Relaxed structures: In0.375Ga0.625As/In0.5Al0.5As0.5P0.5 on In0.375Ga0.625As(001)

Each layer is strained to the substrate's lattice, and an alloy is one quasirandom cell.

Bulk In0.5Al0.5As0.5P0.5, strained in its (001) plane (8 Al, 8 As, 8 In and 8 P atoms), relaxed in r2SCAN+rVV10:
32
Lattice="8.2222 0 0 0 8.2222 0 0 0 11.4192" pbc="T T T"
In 8.184 0.082 0.615
Al 4.148 0.037 0.669
Al 8.138 4.029 0.652
Al 4.191 4.071 0.702
As 2.04 4.093 1.928
P 6.177 3.978 2.048
As 2.147 0.013 2.052
As 6.071 0.12 2.171
In 6.174 6.082 3.516
In 2.091 2.098 3.609
Al 6.144 2.139 3.569
In 2.043 6.124 3.564
P 8.104 2.077 4.907
P 4.243 2.19 5.017
P 8.204 6.152 5.022
As 4.125 6.049 5.137
In 8.136 0.036 6.427
In 4.191 0.087 6.477
Al 4.149 4.03 6.522
In 8.185 4.077 6.479
P 2.152 3.979 7.83
As 2.035 0.116 7.942
P 6.068 4.094 7.947
P 6.181 0.013 8.057
Al 6.137 6.136 9.243
Al 2.034 2.136 9.314
Al 6.183 2.087 9.281
In 2.095 6.083 9.286
P 8.205 2.186 10.569
As 4.123 2.069 10.674
As 8.103 6.048 10.683
As 4.243 6.156 10.796

A superlattice of the two layers (12 Al, 36 As, 15 Ga, 21 In and 12 P atoms), relaxed in r2SCAN:
96
Lattice="8.2222 0 0 0 8.2222 0 0 0 34.5878" pbc="T T T"
Ga 4.141 0.015 0.691
Ga 4.131 4.092 0.71
Ga 8.205 4.138 0.654
In 8.196 8.212 0.683
As 2.047 4.174 2.037
As 6.178 4.195 2.077
As 2.163 8.152 2.132
As 6.062 8.139 2.189
Ga 2.093 6.128 3.542
In 2.087 2.086 3.603
In 6.138 2.094 3.62
Ga 6.133 6.127 3.587
As 0.012 6.163 4.907
As 4.103 6.06 5.028
As 0.006 2.046 5.125
As 4.107 2.162 5.227
In 0.004 4.161 6.604
Ga 4.107 4.156 6.611
In 0.004 8.159 6.611
In 4.108 8.176 6.607
As 2.16 4.134 8.099
As 6.063 4.135 8.095
As 2.057 8.215 8.212
As 6.166 8.214 8.207
Ga 2.091 2.096 9.524
Ga 6.131 2.095 9.525
Ga 2.089 6.141 9.518
Ga 6.131 6.142 9.519
As 0.001 6.064 10.817
As 0.003 2.171 10.87
As 4.108 6.174 10.923
As 4.107 2.053 10.98
Ga 0.002 4.155 12.328
Ga 4.108 4.152 12.316
In 0.01 8.197 12.316
Ga 4.104 8.182 12.356
As 2.07 4.209 13.705
As 6.15 4.202 13.688
As 2.143 8.118 13.828
As 6.08 8.123 13.792
In 2.098 2.093 15.235
In 6.122 2.082 15.211
Ga 6.132 6.129 15.216
Ga 2.09 6.119 15.265
As 8.195 6.063 16.597
As 8.211 2.152 16.73
As 4.141 6.134 16.709
As 4.12 2.062 16.862
Al 8.154 4.124 18.132
Al 4.135 8.19 18.13
In 8.194 8.194 18.139
Al 4.17 4.124 18.173
As 2.041 4.138 19.426
P 6.172 4.036 19.506
As 6.052 0.079 19.644
As 2.163 8.201 19.556
Al 6.141 2.147 21.001
In 6.16 6.085 21.039
In 2.089 2.103 21.062
In 2.055 6.125 21.101
P 8.096 2.078 22.361
P 4.247 2.197 22.475
P 8.2 6.151 22.527
As 4.128 6.049 22.667
In 8.134 0.047 23.908
In 4.191 0.104 23.962
Al 4.15 4.015 24.012
In 8.182 4.065 23.962
P 2.151 3.973 25.315
As 2.033 0.119 25.427
P 6.067 4.087 25.433
P 6.182 0.016 25.541
Al 6.137 6.135 26.726
Al 2.035 2.136 26.798
Al 6.184 2.084 26.763
In 2.098 6.081 26.775
P 8.203 2.192 28.041
As 4.127 2.062 28.152
As 8.1 6.039 28.172
As 4.248 6.157 28.29
In 8.184 0.09 29.495
Al 4.153 0.046 29.585
Al 8.13 4.014 29.563
Al 4.198 4.057 29.598
As 2.049 4.065 30.813
As 2.13 0.033 30.941
P 6.166 3.951 30.967
As 6.095 0.146 31.075
In 2.033 6.118 32.403
In 6.188 6.091 32.372
In 2.087 2.099 32.53
Al 6.146 2.132 32.533
P 8.125 2.164 33.887
P 8.213 6.07 33.88
As 4.121 6.15 33.949
P 4.216 2.078 33.981
